Relaxed structures from a DFT study of an N dangling bond (backed by two Ga and one Al) near the interface of SiO2 on the polar faces of Al0.25Ga0.75N

They can include metastable forms and reference structures, such as a clean host or a free molecule. Learned potentials proposed many of the starting structures, and made any amorphous part.

A periodic cell (Al40Ga118H11N150O146Si66, net moment 1 μB), relaxed in HSE06:
531
Lattice="11.0371 11.4701 0 -11.9201 11.4701 0 0.8757 -0.6175 24.9292" pbc="T T T"
N -2.984 7.177 0.493
N -9.177 8.838 0.455
N 2.303 8.834 0.456
N -3.422 18.648 0.494
N -6.851 11.061 0.603
N 4.625 11.061 0.6
N -2.082 4.154 0.691
N 3.3 5.715 0.722
N 0.163 6.446 0.712
N -6.056 7.931 0.699
N 5.426 7.932 0.698
N -2.515 15.626 0.695
N 2.853 17.184 0.729
N -0.278 17.914 0.718
N -5.678 16.361 0.753
N 5.795 16.361 0.753
N -1.116 1.126 0.949
N -0.72 9.564 0.852
N -3.692 10.319 0.858
N 7.784 10.319 0.857
N -10.026 11.873 0.891
N 1.444 11.882 0.878
N -1.546 12.602 0.941
N -4.691 13.371 0.88
N 6.782 13.373 0.882
N 0.594 14.861 0.861
N -1.162 21.033 0.858
N -7.777 14.157 0.959
N 3.693 14.161 0.962
N 1.028 3.393 1.064
Ga -1.184 7.714 1.235
Ga -7.383 9.298 1.224
Ga 4.095 9.298 1.223
Ga -1.624 19.181 1.242
Ga -0.346 4.715 1.34
Ga -3.454 5.408 1.254
Ga 1.924 7.029 1.272
Ga -4.258 8.51 1.313
Ga 7.222 8.51 1.313
Al -10.421 10.056 1.296
Al 1.057 10.062 1.287
Ga -8.167 12.313 1.331
Ga 3.306 12.315 1.323
Ga -0.763 16.167 1.347
Ga -3.888 16.877 1.255
Ga 1.481 18.501 1.275
Ga -2.468 2.392 1.419
Ga 2.818 3.976 1.427
Al 5.024 6.173 1.38
Al 9.483 10.848 1.449
Al -1.989 10.854 1.444
Ga -5.123 11.552 1.361
Ga 6.352 11.553 1.36
Ga -2.904 13.862 1.415
Ga 2.348 15.441 1.434
Al 4.577 17.642 1.383
Al 0.586 1.616 1.472
Al 0.154 13.122 1.466
Ga -6.004 14.639 1.509
Ga 5.466 14.639 1.509
N -3.444 5.45 3.243
N -1.203 7.721 3.214
N -7.37 9.226 3.227
N 4.109 9.227 3.225
N 1.105 9.982 3.205
N -3.883 16.92 3.244
N -1.645 19.19 3.219
N 0.664 21.448 3.211
N 0.625 1.628 3.339
N -0.314 4.695 3.295
N 5.009 6.219 3.281
N 1.975 7.012 3.258
N -4.317 8.484 3.261
N 7.161 8.483 3.261
N -2.031 10.794 3.316
N 9.444 10.79 3.32
N -5.143 11.558 3.31
N 6.334 11.558 3.309
N -8.188 12.323 3.299
N 3.288 12.324 3.294
N 0.188 13.114 3.328
N -0.749 16.161 3.291
N 4.565 17.689 3.283
N 1.533 18.483 3.261
N 2.82 3.998 3.37
N -2.943 13.876 3.357
N 8.532 13.875 3.36
N -6.006 14.675 3.419
N 5.468 14.676 3.42
N 2.368 15.468 3.367
Ga 1.033 3.433 3.935
Ga -2.091 4.21 3.93
Al 3.266 5.752 3.913
Ga 0.167 6.485 3.877
Ga -2.963 7.222 3.895
Al -6.053 7.988 3.868
Al 5.426 7.988 3.867
Al 2.387 8.758 3.884
Ga -0.693 9.5 3.862
Ga -3.815 10.273 3.918
Ga 7.659 10.271 3.92
Ga -6.9 11.018 3.924
Ga 4.575 11.019 3.922
Ga -9.964 11.791 3.885
Ga 1.511 11.797 3.878
Ga -1.593 12.593 3.931
Ga 9.878 12.589 3.936
Ga 0.59 14.907 3.949
Ga -2.527 15.681 3.928
Al -5.597 16.447 3.922
Al 5.879 16.447 3.923
Al 2.822 17.219 3.912
Ga -0.275 17.952 3.878
Ga -3.405 18.692 3.897
Al 1.946 20.226 3.888
Ga -1.136 20.968 3.867
Ga -4.706 13.342 3.973
Ga 6.768 13.342 3.973
Ga -7.791 14.123 3.954
Ga 3.681 14.125 3.95
N 3.236 5.757 5.814
N 0.188 6.453 5.85
N -2.953 7.246 5.847
N -6.061 8.026 5.779
N 5.417 8.026 5.778
N 2.406 8.739 5.811
N -0.701 9.512 5.81
N -9.978 11.808 5.828
N 1.499 11.81 5.823
N -5.593 16.444 5.817
N 5.886 16.444 5.818
N 2.793 17.226 5.814
N -3.395 18.717 5.849
N 1.965 20.208 5.814
N -1.143 20.982 5.814
N 0.997 3.443 5.87
N -2.037 4.215 5.874
N -3.853 10.308 5.874
N 7.624 10.308 5.876
N -6.877 11.007 5.888
N 4.6 11.008 5.886
N -1.599 12.582 5.865
N 9.877 12.581 5.869
N -4.726 13.309 5.906
N 6.75 13.309 5.907
N -7.803 14.119 5.891
N 3.674 14.119 5.888
N 0.555 14.914 5.879
N -2.477 15.685 5.873
N -0.253 17.922 5.852
Al -0.292 4.695 6.447
Al 1.93 6.983 6.42
Al -7.333 9.253 6.45
Al 4.145 9.253 6.448
Ga -2.045 10.78 6.445
Ga 9.432 10.779 6.448
Al 1.488 18.452 6.422
Ga 0.619 1.623 6.466
Ga 2.781 3.959 6.451
Ga -3.398 5.465 6.515
Ga 5.014 6.248 6.499
Ga -1.174 7.744 6.456
Ga -4.302 8.507 6.494
Ga 7.176 8.507 6.495
Ga 1.058 10.031 6.451
Al -5.152 11.556 6.483
Al 6.325 11.556 6.483
Ga -8.218 12.31 6.479
Ga 3.259 12.31 6.477
Ga 0.177 13.092 6.469
Ga -2.936 13.868 6.455
Ga 8.541 13.867 6.456
Ga -6.02 14.658 6.488
Ga 5.456 14.658 6.487
Ga 2.34 15.429 6.454
Al -0.735 16.167 6.452
Ga -3.839 16.934 6.516
Ga 4.572 17.718 6.499
Ga -1.615 19.213 6.458
Ga 0.616 21.5 6.455
N -0.293 4.666 8.332
N 1.932 6.961 8.323
N -0.735 16.137 8.335
N 1.49 18.431 8.325
N 0.651 1.577 8.41
N 2.812 3.919 8.386
N -1.201 7.77 8.402
N -7.298 9.23 8.363
N 4.181 9.23 8.361
N -10.411 10.092 8.419
N 1.068 10.093 8.416
N -2.038 10.766 8.381
N 9.44 10.766 8.383
N -5.158 11.577 8.378
N 6.32 11.577 8.378
N -8.246 12.354 8.433
N 3.232 12.354 8.432
N 0.209 13.047 8.412
N -2.941 13.854 8.373
N 8.537 13.854 8.374
N -6.053 14.698 8.441
N 5.425 14.698 8.44
N 2.37 15.389 8.388
N -1.642 19.24 8.404
N -3.442 5.444 8.467
N 5.063 6.246 8.493
N -4.343 8.481 8.458
N 7.135 8.481 8.46
N -3.883 16.914 8.467
N 4.621 17.716 8.493
Ga 0.119 6.461 8.931
Ga 2.384 8.761 8.908
Al -7.802 14.147 8.935
Al 3.676 14.146 8.935
Ga -0.323 17.932 8.933
Ga 1.943 20.231 8.91
Ga 1.034 3.39 9.029
Ga -2.061 4.165 9.011
Ga 3.28 5.683 9.024
Ga -3.818 10.282 8.996
Ga 7.659 10.282 8.997
Ga -6.915 11.039 9.02
Ga 4.563 11.039 9.019
Al -9.964 11.839 9.038
Al 1.515 11.838 9.038
Ga -1.609 12.571 8.966
Ga 9.869 12.571 8.965
Ga -4.71 13.379 9.017
Ga 6.767 13.379 9.017
Ga 0.592 14.86 9.03
Ga -2.503 15.635 9.013
Ga 2.838 17.153 9.025
Ga -2.964 7.239 9.1
Al -6.053 8.007 9.147
Al 5.425 8.007 9.147
Ga -0.7 9.536 9.069
Al -5.598 16.421 9.133
Al 5.88 16.421 9.132
Ga -3.405 18.709 9.101
Ga -1.142 21.006 9.071
N 2.36 8.688 10.844
N -7.833 14.194 10.772
N 3.646 14.193 10.772
N 1.919 20.158 10.846
N -2.044 4.104 10.922
N 0.157 6.486 10.854
N -3.783 10.291 10.913
N 7.695 10.291 10.913
N -1.62 12.585 10.867
N 9.859 12.585 10.867
N -2.486 15.574 10.923
N -0.285 17.956 10.856
N 0.992 3.308 10.974
N 3.205 5.722 11.007
N -2.943 7.241 11.04
N -6.947 11.02 11.008
N 4.532 11.02 11.008
N -9.93 11.855 10.989
N 1.549 11.855 10.989
N -4.665 13.383 10.966
N 6.814 13.383 10.966
N 0.551 14.778 10.975
N 2.764 17.192 11.008
N -3.385 18.711 11.04
N -6.134 8.078 11.138
N 5.344 8.078 11.138
N -0.651 9.578 11.067
N -5.605 16.401 11.094
N 5.873 16.4 11.094
N -1.093 21.048 11.069
Al 1.877 6.952 11.16
Al 1.436 18.422 11.162
Al 0.547 1.538 11.545
Ga -0.28 4.671 11.514
Ga -2.045 10.831 11.532
Ga 9.433 10.831 11.532
Ga -5.125 11.582 11.511
Ga 6.353 11.582 11.512
Ga -8.121 12.465 11.478
Ga 3.358 12.465 11.479
Al 0.106 13.008 11.545
Al -2.897 13.838 11.541
Al 8.582 13.838 11.541
Ga -0.722 16.141 11.515
Ga 2.748 3.89 11.641
Ga -10.304 10.048 11.554
Ga 1.175 10.047 11.553
Ga 5.38 14.55 11.572
Ga -6.099 14.55 11.572
Ga 2.307 15.36 11.642
Ga -3.316 5.405 11.656
Ga -1.145 7.736 11.729
Ga -4.259 8.541 11.677
Ga 7.219 8.541 11.677
Al -7.536 9.332 11.652
Al 3.942 9.332 11.651
Ga -3.758 16.876 11.657
Ga -1.587 19.206 11.731
Ga 4.973 6.216 11.793
Ga 4.532 17.686 11.793
O -6.84 13.47 13.03
O 4.638 13.468 13.03
O -8.782 9.72 13.106
O 2.696 9.718 13.106
O 0.234 0.945 13.159
H 2.801 3.783 13.165
O -0.099 5.146 13.249
H -0.935 7.85 13.248
O -0.208 12.414 13.159
O -2.603 13.604 13.232
O 8.876 13.605 13.231
H 2.36 15.252 13.165
O -0.54 16.616 13.25
H -1.378 19.32 13.25
O -4.985 11.399 13.28
O 6.494 11.399 13.28
O -2.784 5.253 13.372
O -3.951 8.92 13.443
O 7.528 8.921 13.443
O -3.226 16.724 13.373
O 4.974 6.057 13.622
O 4.532 17.527 13.621
O -2.398 11.043 13.715
O 9.081 11.044 13.715
Si -1.621 12.551 13.939
Si 9.857 12.552 13.938
Si -3.981 10.412 14.027
Si 7.498 10.412 14.027
Si -1.397 5.236 14.182
Si -1.839 16.706 14.183
Si -6.713 13.746 14.641
Si 4.766 13.745 14.64
O 3.274 7.694 14.663
Si -8.471 9.274 14.688
Si 3.008 9.274 14.688
O 2.831 19.164 14.66
O -5.541 14.887 14.784
O 5.938 14.887 14.782
O -7.092 10.048 14.932
O 4.387 10.049 14.93
Si 4.141 6.353 14.967
Si 3.699 17.823 14.966
O -8.187 14.179 15.148
O 3.292 14.179 15.147
O -1.31 4.001 15.214
O 3.003 5.219 15.235
O -1.39 6.547 15.169
O -1.752 15.47 15.215
O 2.56 16.689 15.233
O -1.831 18.016 15.171
O -0.845 1.457 15.471
O -4.555 10.479 15.55
O 6.925 10.479 15.549
O -1.286 12.926 15.472
O -6.305 12.487 15.553
O 5.174 12.487 15.554
O 1.16 3.228 15.681
O 0.719 14.697 15.68
Si 2.692 3.742 15.82
O -9.603 9.549 15.812
O 1.877 9.549 15.812
Si 2.25 15.212 15.818
O -3.726 5.581 15.896
Si -6.098 10.921 15.856
Si 5.381 10.921 15.855
O -4.167 17.05 15.898
Si -0.405 2.947 15.999
Si -0.847 14.416 15.999
Si -4.796 15.538 16.075
Si 6.683 15.538 16.073
O -6.43 6.561 16.333
O 5.051 6.56 16.334
Si -2.532 6.659 16.287
Si -2.974 18.128 16.289
O -2.84 8.254 16.527
O 8.638 8.254 16.527
O -0.561 9.647 16.652
O -3.776 14.475 16.738
O 7.702 14.476 16.736
O -1.003 21.116 16.652
Si 0.967 9.39 17.161
O -5.984 15.728 17.163
O 5.494 15.729 17.16
Si 0.525 20.861 17.16
O 2.972 3.789 17.388
Si -2.008 9.383 17.355
Si 9.47 9.382 17.356
O -6.566 10.58 17.356
O 4.914 10.578 17.354
O 2.529 15.259 17.387
O -0.85 3.045 17.565
O -2.872 10.73 17.635
O 8.606 10.73 17.636
O -1.291 14.515 17.565
Si 5.592 5.754 17.669
O -2.013 6.167 17.74
Si 5.149 17.225 17.667
O -2.454 17.638 17.742
O 1.08 7.935 17.914
O 0.64 19.407 17.916
Si -2.403 2.958 18.07
Si -2.843 14.428 18.071
O -10.046 10.537 18.228
O 1.433 10.534 18.23
O -4.559 6.269 18.494
O 6.921 6.269 18.497
Si 3.129 4.606 18.748
O 4.387 5.63 18.728
Si 2.687 16.076 18.747
O 3.946 17.1 18.727
Si -3.048 5.768 18.92
O -1.602 8.907 18.852
Si -6.537 11.014 18.911
Si 4.941 11.012 18.909
O -3.034 13.051 18.868
O 8.443 13.051 18.868
Si -3.488 17.238 18.923
O -2.044 20.376 18.853
O 1.827 5.538 18.976
Si -3.443 11.503 18.964
Si 8.035 11.503 18.964
O 1.386 17.009 18.975
O -2.89 4.157 19.062
O -7.425 12.359 19.117
O 4.054 12.358 19.114
O -3.33 15.627 19.063
O -5.013 11.398 19.189
O 6.465 11.397 19.189
Si 1.383 7.063 19.275
Si 0.944 18.534 19.276
O 3.393 3.425 19.806
O -7.025 9.729 19.793
O 4.453 9.727 19.79
Si -10.231 11.092 19.753
Si 1.249 11.09 19.755
O 2.95 14.895 19.804
O 2.108 1.168 19.964
O 2.611 7.806 20.012
O 1.668 12.637 19.962
O 2.172 19.275 20.014
Si -8.331 13.319 20.077
Si 3.148 13.318 20.073
Si -1.519 9.838 20.184
Si 9.959 9.837 20.184
O -0.281 10.862 20.179
O 11.196 10.863 20.177
O -2.57 6.488 20.279
O 0.099 6.891 20.269
O -2.809 10.786 20.271
O 8.669 10.785 20.271
O -3.008 17.957 20.282
O -0.34 18.361 20.271
Si -8.207 9.102 20.716
Si 3.273 9.1 20.715
O -9.335 10.254 20.799
O 2.147 10.255 20.801
Si -1.294 7.123 21.051
Si -1.732 18.593 21.052
O -1.436 8.715 21.321
O -1.874 20.185 21.321
O -7.579 13.356 21.502
O 3.902 13.358 21.497
O -6.119 11.222 22.103
O 5.353 11.219 22.105
O -7.842 8.661 22.243
O 3.641 8.655 22.239
O -1.389 6.465 22.559
Si -6.673 12.633 22.6
Si 4.805 12.633 22.599
O -1.823 17.934 22.562
O 5.371 4.214 23.225
O -5.333 8.641 23.182
O 6.155 8.642 23.178
O 4.916 15.673 23.235
O -0.013 4.302 23.295
O 2.773 4.717 23.338
O 1.565 7.311 23.263
O -0.439 15.762 23.3
O 1.117 18.792 23.265
O -1.268 1.923 23.39
O -2.7 4.103 23.395
O -4.078 6.26 23.408
O 7.408 6.264 23.408
O -5.487 13.419 23.38
O -1.701 13.393 23.391
O 5.993 13.417 23.378
O -3.134 15.572 23.397
O 2.321 16.182 23.354
Ga -5.453 10.379 23.54
Ga 6.028 10.379 23.539
O 1.113 12.342 23.522
O 1.557 0.903 23.583
O 4.687 6.622 23.558
O -2.746 8.333 23.581
O 8.743 8.336 23.58
Si 2.71 8.376 23.557
O -1.137 10.348 23.644
O 10.344 10.357 23.644
O -3.709 10.908 23.595
O 7.771 10.91 23.594
O 4.241 18.087 23.558
Si 2.261 19.859 23.56
Ga 1.209 5.563 23.685
Si -2.522 6.748 23.681
O -9.46 9.876 23.685
O 2.026 9.862 23.687
O -7.781 12.121 23.746
O 3.689 12.13 23.741
Ga -4.895 15.19 23.73
Ga 6.577 15.189 23.731
Ga 0.76 17.048 23.692
Si -2.957 18.221 23.683
Si -1.268 3.466 23.802
Si 4.218 5.084 23.847
Si -1.704 14.936 23.807
Ga -0.192 0.602 23.898
Si -5.325 7.239 23.853
Si 6.159 7.24 23.851
Ga -0.633 12.061 23.89
Si 3.77 16.553 23.857
Si -2.609 9.855 24.02
Si 8.874 9.86 24.018
Si 2.286 11.413 24.05
Si -9.19 11.424 24.066
H 0.102 9.047 24.763
H -3.852 12.723 24.786
H 7.623 12.725 24.788
H 1.498 14.224 24.766
H -0.34 20.518 24.769
H -6.802 13.569 24.876
H 4.663 13.579 24.879
